Relaxed point defects in Hg2InAgTe4 (I-4)

Each is one defect in a periodic cell, named by the atoms that it adds and removes. Nearby atoms may have rearranged, and its site needn't be the most stable one. Unless it was free, the lattice is the bulk crystal's, which may come from another functional.

One Te vacancy (Ag6Hg12In6Te23, charge +2), relaxed in r2SCAN+rVV10:
47
Lattice="3.2386 -9.7158 -6.4954 3.2386 9.7158 -6.4954 9.7158 -3.2386 6.4954" pbc="T T T"
Hg 6.465 -3.283 -9.868
Ag 10.014 -0.354 -9.288
Hg 6.101 3.573 -9.269
Te 4.813 -4.892 -8.172
Te 8.006 -1.668 -8.117
Te 4.756 1.49 -8.121
In 6.975 -6.046 -6.934
Hg 9.788 -3.19 -6.488
Hg 3.308 -3.133 -6.48
In 6.511 0.039 -6.476
In 12.943 -0.02 -6.471
Hg 9.707 3.239 -6.427
In 6.47 6.491 -6.447
Te 4.918 4.79 -4.859
Te 14.458 -4.864 -4.827
Te 8.127 -4.804 -4.78
Te 4.931 -1.592 -4.826
Te 11.353 -1.592 -4.811
Te 8.05 1.659 -4.814
Hg 3.182 0.05 -3.368
Hg 9.776 -6.528 -3.25
Ag 6.464 -3.218 -3.283
Ag 12.873 -3.248 -3.279
Hg 9.69 0.035 -3.202
Ag 6.454 3.213 -3.198
Te 11.33 -11.271 -1.686
Te 1.668 -1.717 -1.741
Te 8.085 -1.703 -1.676
Te 4.906 1.532 -1.663
Te 11.367 1.703 -1.686
Te 8.067 4.833 -1.673
Te 8.107 -8.082 -1.604
Te 4.929 -4.763 -1.606
Te 11.353 -4.836 -1.649
Hg 12.576 6.032 -0.419
In 9.701 -3.274 -0.009
Hg 6.605 -0.047 0.037
Hg 12.908 0.034 -0.019
In 9.679 3.221 -0.043
Te 11.38 -8.101 1.574
Te 11.255 -1.585 1.599
Te 4.782 -1.524 1.619
Te 8.137 -4.871 1.677
Te 8.182 1.583 1.663
Ag 9.765 -6.526 3.148
Hg 6.427 -3.204 3.18
Ag 9.741 -0.032 3.236

One Te vacancy (Ag6Hg12In6Te23, charge -2), relaxed in r2SCAN+rVV10:
47
Lattice="3.2386 -9.7158 -6.4954 3.2386 9.7158 -6.4954 9.7158 -3.2386 6.4954" pbc="T T T"
Hg 6.267 -3.1 -9.924
Ag 9.776 -0.142 -9.472
Te 4.948 1.688 -8.3
Te 4.748 -4.788 -8.216
Te 7.979 -1.667 -8.091
In 6.275 -6.594 -6.661
Hg 4.357 -8.582 -6.597
Hg 3.294 3.157 -6.591
In 6.322 0.034 -6.537
Hg 9.59 -3.325 -6.409
In 12.982 0.083 -6.356
Te 14.642 -4.582 -5.089
Te 7.823 -5.008 -4.855
Te 4.843 -1.711 -4.885
Te 8.03 1.611 -4.907
Te 4.825 4.911 -4.876
Te 11.319 -1.685 -4.819
Hg 4.601 -7.823 -3.51
Ag 6.491 3.309 -3.377
Hg 9.647 -6.507 -3.256
Ag 13.043 -3.271 -3.237
Hg 3.193 -0.122 -3.245
Hg 9.67 0 -3.242
Ag 6.31 -3.356 -3.141
Hg 9.704 6.585 -3.149
Te 4.553 -4.952 -1.76
Te 4.884 1.705 -1.777
Te 11.298 -4.796 -1.681
Te 7.986 -1.698 -1.669
Te 11.312 1.685 -1.648
Te 8.023 4.823 -1.639
Te 8.054 -8.092 -1.522
Te 1.459 -1.524 -1.519
Te 11.366 -11.319 -1.437
In 3.205 -3.191 -0.061
Hg 6.326 -6.236 -0.038
In 9.674 -3.218 0.01
Hg 6.433 0.079 -0.038
Hg 12.699 -6.58 0.079
In 9.759 3.338 0.051
Te 8.141 1.625 1.635
Te 8.106 -4.846 1.713
Te 11.278 -1.588 1.656
Te 4.767 -1.524 1.656
Te 11.469 -8.309 1.902
Ag 9.795 -6.518 3.213
Ag 9.623 -0.058 3.314

One Te vacancy (Ag6Hg12In6Te23, charge -1, atomic moments summing to 0.7 μB), relaxed in r2SCAN+rVV10:
47
Lattice="3.2386 -9.7158 -6.4954 3.2386 9.7158 -6.4954 9.7158 -3.2386 6.4954" pbc="T T T"
Hg 7.544 1.821 -10.039
Hg 6.263 -3.144 -9.928
Ag 9.705 -0.064 -9.503
Te 4.949 1.678 -8.287
Te 4.749 -4.814 -8.177
Te 7.97 -1.66 -8.116
In 6.294 -6.603 -6.638
Hg 3.284 3.263 -6.57
Hg 4.305 -8.654 -6.49
In 6.335 0.02 -6.519
Hg 9.602 -3.321 -6.437
In 12.985 0.083 -6.368
Te 14.634 -4.609 -5.074
Te 7.841 -4.989 -4.862
Te 4.843 -1.714 -4.885
Te 8.039 1.602 -4.897
Te 4.87 4.921 -4.865
Te 11.342 -1.701 -4.836
Ag 6.491 3.273 -3.357
Hg 9.65 -6.497 -3.256
Hg 3.193 -0.111 -3.264
Hg 9.705 -0.028 -3.25
Ag 6.335 -3.338 -3.156
Ag 13.056 -3.272 -3.218
Te 4.589 -4.945 -1.777
Te 4.87 1.679 -1.753
Te 11.316 -4.803 -1.674
Te 8.001 -1.691 -1.678
Te 11.324 1.708 -1.68
Te 8.029 4.821 -1.654
Te 11.402 -11.293 -1.454
Te 8.042 -8.082 -1.534
Te 1.476 -1.513 -1.512
In 3.241 -3.189 -0.066
Hg 6.322 -6.241 -0.01
In 9.686 -3.209 0
Hg 6.441 0.042 -0.022
In 9.747 3.325 0.039
Hg 12.683 -6.569 0.104
Te 11.313 -1.572 1.623
Te 8.137 1.625 1.629
Te 8.116 -4.825 1.709
Te 4.75 -1.509 1.675
Te 11.476 -8.323 1.907
Ag 9.812 -6.499 3.184
Ag 9.65 -0.036 3.279
Hg 6.476 -3.125 3.358

One Te vacancy (Ag6Hg12In6Te23, charge -3, atomic moments summing to 0.6 μB), relaxed in r2SCAN+rVV10:
47
Lattice="3.2386 -9.7158 -6.4954 3.2386 9.7158 -6.4954 9.7158 -3.2386 6.4954" pbc="T T T"
Hg 6.24 -3.125 -9.871
Ag 9.776 -0.117 -9.535
Te 4.985 1.718 -8.286
Te 4.819 -4.87 -8.163
Te 8.011 -1.652 -8.102
Hg 3.285 3.155 -6.576
In 6.367 0.045 -6.539
Hg 9.641 -3.288 -6.374
In 6.001 -6.845 -6.329
Hg 3.973 -8.931 -6.212
Te 14.655 -4.58 -5.082
Te 7.869 -4.956 -4.925
Te 4.872 -1.686 -4.892
Te 8.037 1.643 -4.892
Te 4.821 4.922 -4.884
Te 11.377 -1.615 -4.832
Hg 4.624 -7.787 -3.438
Hg 9.643 -6.388 -3.301
Ag 6.416 3.27 -3.342
Ag 6.387 -3.351 -3.188
Ag 13.069 -3.226 -3.234
Hg 3.254 -0.101 -3.211
Hg 9.675 0.007 -3.236
Te 4.621 -4.94 -1.782
Te 11.343 -4.774 -1.672
Te 7.997 -1.673 -1.653
Te 11.328 1.699 -1.656
Te 4.77 1.757 -1.685
Te 8.012 4.826 -1.67
Te 11.334 -11.296 -1.558
Te 8.076 -8.066 -1.585
Te 1.476 -1.583 -1.614
Hg 6.377 -6.253 -0.056
In 3.19 -3.217 -0.124
Hg 6.402 0.138 -0.072
Hg 12.794 -6.604 0.023
In 9.692 -3.211 0.004
In 9.751 3.356 0.022
In 9.774 -9.61 0.057
Te 4.742 -1.53 1.591
Te 8.133 1.659 1.621
Te 8.121 -4.842 1.704
Te 11.286 -1.594 1.662
Te 11.508 -8.324 1.834
Ag 9.829 -6.565 3.162
Hg 6.412 -3.11 3.302
Ag 9.648 0.005 3.281

One In vacancy (Ag6Hg12In5Te24, charge -3), relaxed in r2SCAN+rVV10:
47
Lattice="3.2386 -9.7158 -6.4954 3.2386 9.7158 -6.4954 9.7158 -3.2386 6.4954" pbc="T T T"
Hg 6.479 0.013 -12.906
Hg 6.722 -3.168 -9.625
Ag 9.623 -0.118 -9.649
Hg 6.274 3.164 -9.603
Te 4.861 -4.869 -8.156
Te 7.911 -1.379 -7.931
Te 5.074 1.363 -7.925
Hg 9.68 -3.06 -6.666
Hg 3.336 3.079 -6.669
In 6.476 -6.467 -6.496
In 12.924 0.01 -6.49
In 6.486 6.44 -6.506
Hg 3.418 -3.121 -6.314
Hg 9.507 3.165 -6.324
Te 5.134 -1.379 -5.065
Te 7.815 1.377 -5.099
Te 8.089 -4.804 -4.885
Te 4.884 4.804 -4.877
Te 4.908 -8.075 -4.786
Te 14.541 -4.866 -4.775
Te 11.385 -1.632 -4.812
Ag 6.37 -3.161 -3.389
Hg 3.338 -0.206 -3.365
Hg 9.599 0.207 -3.39
Ag 6.565 3.11 -3.381
Ag 12.956 3.217 -3.252
Hg 9.674 -6.439 -3.195
Hg 9.704 6.444 -3.246
Ag 13.052 -3.105 -3.144
Te 4.883 -4.804 -1.7
Te 8.092 -1.676 -1.718
Te 4.84 1.655 -1.689
Te 8.04 4.768 -1.676
Te 11.348 -11.296 -1.646
Te 8.029 -8.135 -1.634
Te 11.394 -4.813 -1.636
Te 1.593 -1.654 -1.633
Te 11.339 1.633 -1.641
Hg 6.489 -0.005 -0.06
In 9.729 -3.212 -0.023
In 9.741 3.27 0.003
Te 11.328 -8.071 1.613
Te 8.132 -4.888 1.612
Te 8.126 1.625 1.645
Te 4.803 -1.591 1.653
Te 11.321 -1.623 1.662
Ag 9.736 0.01 3.241

One In vacancy (Ag6Hg12In5Te24, charge -2, atomic moments summing to 0.7 μB), relaxed in r2SCAN+rVV10:
47
Lattice="3.2386 -9.7158 -6.4954 3.2386 9.7158 -6.4954 9.7158 -3.2386 6.4954" pbc="T T T"
Hg 6.487 0.021 -12.922
Ag 9.654 -0.074 -9.691
Hg 6.681 -3.171 -9.595
Hg 6.296 3.17 -9.6
Te 4.851 -4.877 -8.156
Te 7.986 -1.384 -7.963
Te 5.022 1.359 -7.974
Hg 9.691 -3.107 -6.589
Hg 3.314 3.079 -6.629
In 6.48 -6.471 -6.506
In 6.482 6.439 -6.509
Hg 3.426 -3.131 -6.299
Hg 9.531 3.187 -6.335
Te 5.143 -1.356 -5.107
Te 7.824 1.402 -5.108
Te 8.063 -4.803 -4.869
Te 4.884 4.796 -4.856
Te 4.905 -8.066 -4.797
Te 14.55 -4.877 -4.796
Te 11.378 -1.607 -4.799
Ag 6.345 -3.131 -3.393
Hg 9.578 0.213 -3.352
Ag 6.563 3.124 -3.367
Hg 3.352 -0.228 -3.348
Hg 9.675 -6.435 -3.19
Ag 13.023 -3.159 -3.183
Hg 9.701 6.456 -3.246
Te 4.884 -4.804 -1.699
Te 8.083 -1.677 -1.719
Te 4.847 1.649 -1.696
Te 8.043 4.772 -1.669
Te 11.347 -11.295 -1.647
Te 8.026 -8.127 -1.628
Te 11.396 -4.829 -1.628
Te 1.588 -1.664 -1.638
Te 11.356 1.638 -1.645
Hg 6.493 -0.001 -0.059
In 9.696 -9.698 -0.002
In 9.733 -3.213 -0.031
In 9.734 3.241 0.014
Te 11.334 -8.076 1.622
Te 8.131 -4.873 1.618
Te 4.802 -1.596 1.648
Te 11.326 -1.637 1.669
Te 8.115 1.616 1.656
Ag 9.717 -6.493 3.22
Ag 9.736 0.005 3.237

One interstitial Te atom (Ag6Hg12In6Te25, charge -2), loosely relaxed in r2SCAN+rVV10:
49
Lattice="3.2386 -9.7158 -6.4954 3.2386 9.7158 -6.4954 9.7158 -3.2386 6.4954" pbc="T T T"
Hg 6.561 -3.192 -9.641
Te 8.239 -1.432 -8.166
Te 4.927 1.64 -8.155
Te 4.861 -4.89 -8.144
Hg 9.888 -3.182 -6.593
In 6.461 -6.512 -6.487
In 6.424 -0.085 -6.514
Hg 9.011 3.276 -6.492
Hg 3.908 9.22 -6.245
Te 8.123 -4.795 -5.002
Te 14.605 -4.926 -4.857
Te 4.814 -1.641 -4.853
Te 11.524 -1.602 -4.911
Te 4.888 4.854 -4.947
Te 7.885 1.526 -4.689
Te 5.166 -8.202 -4.615
Hg 3.146 -6.558 -3.639
Ag 12.509 3.223 -3.636
Ag 6.592 -3.168 -3.38
Hg 9.608 -6.49 -3.295
Ag 13.125 -3.18 -3.316
Hg 9.919 0.015 -3.328
Ag 6.556 3.521 -3.197
Hg 3.201 0.047 -3.127
Te 8.904 -10.478 -2.822
Ag 6.593 -8.904 -2.398
Te 1.428 -1.882 -2.069
Te 4.83 -4.853 -2.043
Te 11.408 -4.741 -1.759
Te 8.19 -1.66 -1.747
Te 4.895 1.781 -1.738
Te 11.361 1.691 -1.602
Te 8.346 4.883 -1.64
Te 12.183 -11.37 -1.018
Te 8.268 -7.296 -0.973
In 3.077 -3.451 -0.46
In 9.845 -9.781 -0.312
Hg 6.345 -0.238 -0.161
Hg 12.853 -6.475 -0.04
In 9.674 -3.355 -0.035
Hg 12.909 -0.089 0.033
In 9.605 3.111 0.134
Te 4.209 -1.501 1.04
Te 7.736 -4.665 1.548
Te 11.151 -8.073 1.552
Te 11.211 -1.667 1.626
Te 7.965 1.426 1.697
Ag 9.658 -0.068 3.305
Hg 7.297 -3.038 3.73

One interstitial Te atom (Ag6Hg12In6Te25, charge -1, atomic moments summing to 0.6 μB), relaxed in r2SCAN+rVV10:
49
Lattice="3.2386 -9.7158 -6.4954 3.2386 9.7158 -6.4954 9.7158 -3.2386 6.4954" pbc="T T T"
Hg 6.57 -3.21 -9.652
Ag 9.745 0.674 -9.023
Te 4.859 -4.865 -8.128
Te 8.209 -1.475 -8.133
Te 4.938 1.625 -8.141
Hg 9.842 -3.219 -6.555
In 6.448 -6.51 -6.495
In 6.424 -0.088 -6.484
Hg 9.137 3.296 -6.37
Hg 3.698 9.32 -6.188
Te 8.1 -4.824 -4.969
Te 11.489 -1.622 -4.914
Te 4.896 4.847 -4.903
Te 14.554 -4.943 -4.799
Te 4.808 -1.677 -4.847
Te 7.936 1.491 -4.68
Te 5.052 -8.128 -4.649
Hg 3.134 -6.436 -3.514
Ag 6.55 -3.215 -3.361
Hg 9.726 -6.446 -3.343
Ag 13.092 -3.153 -3.283
Hg 9.932 -0.011 -3.267
Ag 6.646 3.515 -3.256
Hg 3.256 0.065 -3.197
Te 8.82 -10.709 -3.055
Te 4.846 -4.826 -1.878
Te 1.502 -1.767 -1.919
Te 8.172 -1.69 -1.76
Te 4.887 1.87 -1.813
Te 11.414 -4.741 -1.741
Te 11.391 1.692 -1.599
Te 8.33 4.853 -1.592
Te 8.22 -7.439 -1.17
Te 11.998 -11.334 -1.137
In 9.668 -9.808 -0.385
In 3.106 -3.385 -0.29
Hg 6.465 -0.014 -0.315
Hg 12.813 -6.512 -0.004
In 9.697 -3.321 -0.033
Hg 12.935 -0.085 0.004
In 9.633 3.083 0.137
Te 4.188 -1.142 0.898
Te 11.111 -8.133 1.523
Te 7.906 -4.802 1.564
Te 11.239 -1.646 1.621
Te 8.01 1.401 1.698
Ag 9.498 -6.5 3.003
Ag 9.74 -0.045 3.308
Hg 7.252 -3.236 3.705

One interstitial Ag atom (Ag7Hg12In6Te24, charge +1), relaxed in r2SCAN+rVV10:
49
Lattice="3.2386 -9.7158 -6.4954 3.2386 9.7158 -6.4954 9.7158 -3.2386 6.4954" pbc="T T T"
Hg 6.525 -3.264 -9.771
Ag 9.684 -0.008 -9.716
Hg 6.433 3.234 -9.741
Te 4.815 -4.872 -8.193
Te 8.101 -1.58 -8.128
Te 4.834 1.568 -8.132
Hg 3.259 -9.698 -6.476
In 6.376 -6.471 -6.514
Hg 9.766 -3.151 -6.494
In 6.505 0.042 -6.48
Hg 9.677 3.223 -6.472
Hg 3.32 3.281 -6.462
In 6.487 6.451 -6.499
Te 8.033 -4.832 -4.864
Te 4.946 -1.687 -4.897
Te 4.886 -8.112 -4.811
Te 14.582 -4.829 -4.811
Te 11.406 -1.617 -4.805
Te 8.012 1.687 -4.774
Te 4.991 4.804 -4.776
Hg 3.09 -0.199 -3.462
Hg 9.719 0.041 -3.279
Hg 9.705 -6.487 -3.181
Ag 6.449 -3.212 -3.174
Ag 12.983 -3.243 -3.25
Ag 12.965 3.212 -3.224
Ag 6.488 3.234 -2.992
Te 4.867 -4.843 -1.657
Te 11.351 -4.791 -1.674
Te 8.089 -1.636 -1.674
Te 4.689 1.562 -1.703
Te 8.234 4.917 -1.657
Te 11.319 -11.318 -1.619
Te 8.044 -8.147 -1.646
Te 1.582 -1.688 -1.625
Te 11.382 1.631 -1.637
Ag 6.477 3.197 -0.064
In 9.704 -9.691 0.001
Hg 12.928 -6.476 -0.03
In 9.707 -3.226 -0.026
Hg 6.454 -0.014 -0.043
In 9.818 3.254 0.01
Te 11.296 -8.067 1.641
Te 8.183 -4.919 1.622
Te 4.776 -1.559 1.632
Te 11.289 -1.582 1.608
Te 8.189 1.583 1.664
Hg 6.607 -3.113 3.02
Ag 9.747 -0.104 3.326

One interstitial Hg atom (Ag6Hg13In6Te24, charge +2), relaxed in r2SCAN+rVV10:
49
Lattice="3.2386 -9.7158 -6.4954 3.2386 9.7158 -6.4954 9.7158 -3.2386 6.4954" pbc="T T T"
Hg 6.526 -3.295 -9.781
Ag 9.641 -0.003 -9.712
Hg 6.409 3.249 -9.743
Te 4.774 -4.878 -8.234
Te 8.064 -1.578 -8.135
Te 4.843 1.579 -8.117
Hg 3.264 -9.695 -6.494
In 6.287 -6.481 -6.526
Hg 9.776 -3.017 -6.484
In 6.507 0.059 -6.464
Hg 9.656 3.24 -6.454
Hg 3.336 3.276 -6.45
In 6.493 6.432 -6.515
Te 8.045 -4.87 -4.901
Te 4.965 -1.717 -4.922
Te 4.848 -8.115 -4.802
Te 14.622 -4.81 -4.79
Te 11.432 -1.598 -4.762
Te 5.005 4.8 -4.771
Te 8.009 1.699 -4.75
Hg 3.07 -0.249 -3.543
Hg 9.753 0.096 -3.278
Ag 6.451 -3.205 -3.161
Ag 13.022 -3.228 -3.247
Ag 12.988 3.234 -3.205
Hg 9.689 -6.492 -3.025
Ag 6.499 3.253 -2.977
Te 4.876 -4.852 -1.674
Te 11.388 -4.768 -1.677
Te 8.134 -1.642 -1.715
Te 4.646 1.531 -1.702
Te 11.283 -11.338 -1.615
Te 7.992 -8.176 -1.621
Te 1.609 -1.668 -1.622
Te 11.421 1.644 -1.624
Te 8.29 4.963 -1.623
Hg 6.421 -0.173 -0.072
Hg 6.483 3.203 -0.114
In 9.7 -9.683 0.011
Hg 12.92 -6.494 -0.036
In 9.716 -3.231 -0.034
In 9.893 3.26 0.041
Te 11.286 -8.052 1.642
Te 8.205 -4.932 1.61
Te 11.285 -1.576 1.596
Te 8.15 1.598 1.639
Te 4.73 -1.573 1.661
Hg 6.65 -3.086 2.934
Ag 9.717 -0.152 3.33

One interstitial Hg atom (Ag6Hg13In6Te24, charge +1, atomic moments summing to 0.6 μB), relaxed in r2SCAN+rVV10:
49
Lattice="3.2386 -9.7158 -6.4954 3.2386 9.7158 -6.4954 9.7158 -3.2386 6.4954" pbc="T T T"
Hg 6.525 -3.262 -9.772
Ag 9.66 0.008 -9.723
Hg 6.432 3.243 -9.745
Te 4.833 -4.867 -8.186
Te 8.093 -1.574 -8.129
Te 4.843 1.582 -8.118
Hg 3.243 -9.705 -6.5
In 6.373 -6.478 -6.503
Hg 9.761 -3.107 -6.474
In 6.506 0.045 -6.472
Hg 9.681 3.245 -6.461
In 6.466 6.446 -6.502
Hg 3.314 3.272 -6.444
Te 4.951 -1.701 -4.908
Te 4.86 -8.115 -4.822
Te 8 -4.803 -4.806
Te 14.589 -4.826 -4.806
Te 11.432 -1.611 -4.79
Te 8.033 1.68 -4.773
Te 4.986 4.803 -4.766
Hg 3.075 -0.229 -3.489
Hg 9.753 0.06 -3.271
Ag 6.425 -3.197 -3.154
Ag 13.011 -3.235 -3.24
Ag 12.94 3.211 -3.224
Hg 9.704 -6.508 -3.133
Ag 6.501 3.229 -3.024
Te 11.378 -4.799 -1.686
Te 8.116 -1.641 -1.703
Te 4.642 1.513 -1.748
Te 8.289 4.982 -1.689
Te 11.332 -11.294 -1.628
Te 8.022 -8.161 -1.631
Te 4.859 -4.839 -1.649
Te 1.567 -1.699 -1.629
Te 11.386 1.637 -1.612
In 9.725 -3.232 -0.054
Hg 6.431 -0.097 -0.075
Hg 6.475 3.208 -0.091
In 9.712 -9.689 0.002
Hg 12.927 -6.492 -0.033
In 9.81 3.254 0.034
Te 11.287 -8.058 1.647
Te 8.195 -4.898 1.606
Te 4.745 -1.559 1.634
Te 11.282 -1.591 1.603
Te 8.202 1.523 1.691
Hg 6.616 -3.089 3
Ag 9.782 -0.101 3.336

One interstitial In atom (Ag6Hg12In7Te24, charge +3), relaxed in r2SCAN+rVV10:
49
Lattice="3.2386 -9.7158 -6.4954 3.2386 9.7158 -6.4954 9.7158 -3.2386 6.4954" pbc="T T T"
Hg 6.538 -3.324 -9.812
Ag 9.613 0.013 -9.71
Hg 6.381 3.259 -9.745
Te 4.735 -4.851 -8.27
Te 8.039 -1.578 -8.162
Te 4.847 1.572 -8.122
Hg 3.27 -9.695 -6.494
In 6.19 -6.464 -6.538
Hg 9.758 -2.902 -6.468
In 6.51 0.063 -6.472
Hg 3.348 3.247 -6.449
Hg 9.652 3.256 -6.446
Te 8.057 -4.905 -4.946
Te 4.987 -1.729 -4.932
Te 4.823 -8.107 -4.794
Te 14.643 -4.813 -4.787
Te 8.016 1.694 -4.757
Te 5.017 4.786 -4.79
Te 11.453 -1.595 -4.738
Hg 3.047 -0.289 -3.61
Ag 13.049 -3.235 -3.256
Hg 9.781 0.133 -3.294
Ag 6.442 -3.179 -3.129
Ag 6.501 3.242 -3.011
Hg 9.672 -6.478 -2.904
Te 4.886 -4.868 -1.693
Te 11.407 -4.743 -1.675
Te 8.183 -1.645 -1.742
Te 11.253 -11.361 -1.601
Te 7.965 -8.192 -1.607
Te 1.641 -1.638 -1.617
Te 4.676 1.557 -1.631
Te 11.47 1.635 -1.636
Te 8.257 4.929 -1.559
Hg 6.437 -0.319 -0.058
In 6.467 3.212 -0.114
In 9.697 -9.677 0.019
Hg 12.91 -6.49 -0.029
In 3.265 -3.303 -0.045
In 9.721 -3.235 -0.021
In 9.969 3.24 0.036
Te 11.279 -8.039 1.64
Te 8.208 -4.943 1.62
Te 11.278 -1.561 1.61
Te 8.107 1.637 1.592
Te 4.688 -1.585 1.683
Hg 6.685 -3.044 2.877
Ag 9.782 -6.452 3.307
Ag 9.694 -0.18 3.362

Te in place of one Ag atom (Ag5Hg12In6Te25, charge +3), relaxed in r2SCAN+rVV10:
48
Lattice="3.2386 -9.7158 -6.4954 3.2386 9.7158 -6.4954 9.7158 -3.2386 6.4954" pbc="T T T"
Hg 6.256 -3.09 -9.532
Te 8.105 -1.517 -8.182
Te 4.837 1.569 -8.208
Te 4.744 -4.944 -8.15
Hg 3.257 -9.676 -6.512
In 6.425 -6.372 -6.456
In 6.434 0.025 -6.526
Hg 9.514 -3.115 -6.381
Te 4.915 -8.117 -4.873
Te 14.529 -4.828 -4.917
Te 4.957 -1.678 -4.879
Te 11.394 -1.68 -4.87
Te 8.294 1.52 -4.919
Te 4.715 5.019 -4.889
Te 8.076 -4.88 -4.797
Hg 3.172 -0.114 -3.457
Ag 6.474 -9.685 -3.277
Hg 3.238 -6.495 -3.308
Ag 6.47 -3.284 -3.261
Ag 12.966 -3.28 -3.279
Te 6.468 3.203 -3.248
Hg 9.7 -6.49 -3.128
Hg 9.865 -0.163 -3.06
Te 4.843 -4.83 -1.691
Te 11.369 -4.799 -1.656
Te 8.052 -1.726 -1.658
Te 11.409 1.689 -1.672
Te 11.285 -11.34 -1.629
Te 8.035 -8.167 -1.634
Te 1.624 -1.623 -1.645
Te 8.141 4.935 -1.574
Te 4.772 1.528 -1.549
Hg 6.586 -6.302 -0.1
In 3.29 -3.21 -0.053
Hg 12.929 -0.099 -0.071
In 9.71 -9.695 0.013
Hg 12.916 -6.459 0.005
In 9.75 -3.237 0
In 9.74 3.137 0.034
Hg 6.663 -0.078 0.111
Te 11.301 -8.081 1.649
Te 4.79 -1.562 1.631
Te 8.217 -4.901 1.675
Te 11.272 -1.56 1.664
Te 8.136 1.622 1.729
Hg 6.556 -3.162 3.048
Ag 9.807 -6.469 3.267
Ag 9.635 -0.071 3.284

Te in place of one Ag atom (Ag5Hg12In6Te25, charge +1), loosely relaxed in r2SCAN+rVV10:
48
Lattice="3.2386 -9.7158 -6.4954 3.2386 9.7158 -6.4954 9.7158 -3.2386 6.4954" pbc="T T T"
Hg 6.525 -3.354 -9.907
Hg 6.444 3.205 -9.77
Ag 9.678 0.011 -9.738
Te 4.825 -4.861 -8.197
Te 7.996 -1.549 -8.234
Te 4.748 1.649 -8.162
In 6.395 0.063 -6.58
In 6.395 -6.374 -6.475
Hg 3.287 3.459 -6.486
Hg 9.452 -2.987 -6.371
Te 8.346 1.445 -5.054
Te 4.883 -8.103 -4.855
Te 11.473 -1.723 -4.886
Te 4.919 -1.608 -4.88
Te 14.585 -4.851 -4.844
Te 8.051 -4.849 -4.816
Te 5.07 4.798 -4.829
Hg 3.127 -0.003 -3.461
Ag 6.459 -3.23 -3.281
Hg 9.701 -6.494 -3.196
Ag 13.009 -3.306 -3.229
Hg 9.867 -0.184 -3.173
Te 7.026 2.556 -2.618
Te 11.272 -11.301 -1.68
Te 8.006 -8.113 -1.662
Te 11.336 -4.798 -1.659
Te 4.77 -4.726 -1.725
Te 8.041 -1.668 -1.662
Te 1.537 -1.575 -1.723
Te 11.319 1.711 -1.699
Te 8.103 4.98 -1.471
Te 4.653 1.386 -1.382
Hg 6.47 -6.239 -0.132
In 3.119 -3.168 -0.063
Hg 12.913 -12.895 -0.015
In 9.685 -9.663 -0.036
Hg 12.958 -6.447 -0.025
In 9.731 -3.194 -0.018
In 9.735 3.237 0.036
Hg 6.604 -0.125 0.212
Te 11.307 -8.076 1.609
Te 8.179 -4.874 1.63
Te 11.283 -1.48 1.57
Te 4.732 -1.637 1.676
Te 8.167 1.629 1.712
Hg 6.482 -3.24 3.115
Ag 9.749 -6.499 3.22
Ag 9.702 -0.036 3.297

Te in place of one Ag atom (Ag5Hg12In6Te25, charge +2, atomic moments summing to 0.6 μB), relaxed in r2SCAN+rVV10:
48
Lattice="3.2386 -9.7158 -6.4954 3.2386 9.7158 -6.4954 9.7158 -3.2386 6.4954" pbc="T T T"
Hg 6.463 3.215 -9.778
Hg 6.266 -3.072 -9.531
Te 8.15 -1.556 -8.173
Te 4.844 1.58 -8.159
Te 4.779 -4.944 -8.131
Hg 3.271 -9.649 -6.508
Hg 3.235 -3.2 -6.486
Hg 9.697 -3.216 -6.48
In 6.481 -0.009 -6.541
In 6.471 -6.366 -6.428
Te 8.322 1.49 -4.955
Te 14.535 -4.787 -4.89
Te 4.943 -1.631 -4.853
Te 11.403 -1.65 -4.865
Te 4.703 5.107 -4.949
Te 4.927 -8.094 -4.849
Te 8.099 -4.81 -4.801
Te 6.077 2.827 -3.656
Hg 3.151 -0.088 -3.363
Ag 6.487 -9.697 -3.283
Ag 6.451 -3.265 -3.253
Ag 12.967 -3.238 -3.253
Hg 9.689 -6.472 -3.164
Hg 9.686 6.448 -3.235
Hg 9.861 -0.159 -3.047
Te 4.849 -4.827 -1.676
Te 11.371 -4.798 -1.65
Te 1.574 -1.662 -1.652
Te 11.361 1.721 -1.669
Te 8.02 4.783 -1.663
Te 11.308 -11.317 -1.646
Te 8.049 -8.154 -1.64
Te 8.054 -1.723 -1.64
Te 4.745 1.445 -1.438
Hg 6.619 -6.286 -0.078
In 3.327 -3.15 -0.056
Hg 12.935 -0.004 -0.073
In 9.73 -9.686 0.006
In 9.762 -3.23 0.014
In 9.71 3.251 0.007
Hg 6.717 -0.068 0.175
Te 11.321 -8.073 1.646
Te 11.311 -1.549 1.646
Te 8.193 -4.835 1.701
Te 4.851 -1.58 1.675
Te 8.191 1.669 1.743
Ag 9.757 -6.49 3.219
Ag 9.683 -0.06 3.267

Te in place of one In atom (Ag6Hg12In5Te25, charge +1), loosely relaxed in r2SCAN+rVV10:
48
Lattice="3.2386 -9.7158 -6.4954 3.2386 9.7158 -6.4954 9.7158 -3.2386 6.4954" pbc="T T T"
Hg 6.476 -3.235 -9.774
Te 8.282 -1.643 -8.264
Te 4.855 -4.886 -8.16
Te 4.713 1.678 -8.217
In 6.478 -6.451 -6.494
Hg 9.742 -3.31 -6.473
Hg 16.187 -3.236 -6.493
Te 6.46 -0.031 -6.522
In 6.471 6.468 -6.496
Te 4.899 -8.107 -4.866
Te 14.527 -4.843 -4.852
Te 11.365 -1.623 -4.878
Te 8.058 -4.844 -4.826
Te 8.129 1.679 -4.775
Te 4.907 4.823 -4.841
Te 4.795 -1.696 -4.713
Ag 6.539 -9.677 -3.336
Hg 3.243 -6.467 -3.294
Ag 12.931 -3.235 -3.299
Hg 9.735 -6.474 -3.234
Ag 6.479 -3.271 -3.218
Hg 9.733 -0.067 -3.182
Hg 3.167 0.055 -3.153
Ag 6.466 3.224 -3.23
Hg 9.724 6.485 -3.225
Te 11.364 -11.288 -1.657
Te 8.084 -8.141 -1.665
Te 11.364 -4.8 -1.653
Te 11.337 1.689 -1.677
Te 8.093 4.789 -1.673
Te 4.854 -4.84 -1.649
Te 1.572 -1.691 -1.639
Te 8.056 -1.684 -1.629
Te 4.875 1.668 -1.625
In 9.725 -9.714 -0.021
Hg 12.937 -6.501 -0.031
Hg 6.529 -6.442 -0.034
In 9.713 -3.253 0.003
Hg 6.479 0.013 0.02
In 9.703 3.228 0.005
Hg 12.876 0.076 0.056
Te 11.28 -8.074 1.643
Te 4.836 -1.632 1.637
Te 8.139 -4.872 1.668
Te 11.276 -1.61 1.655
Te 8.142 1.599 1.664
Ag 9.715 -6.478 3.23
Ag 9.725 0.008 3.253
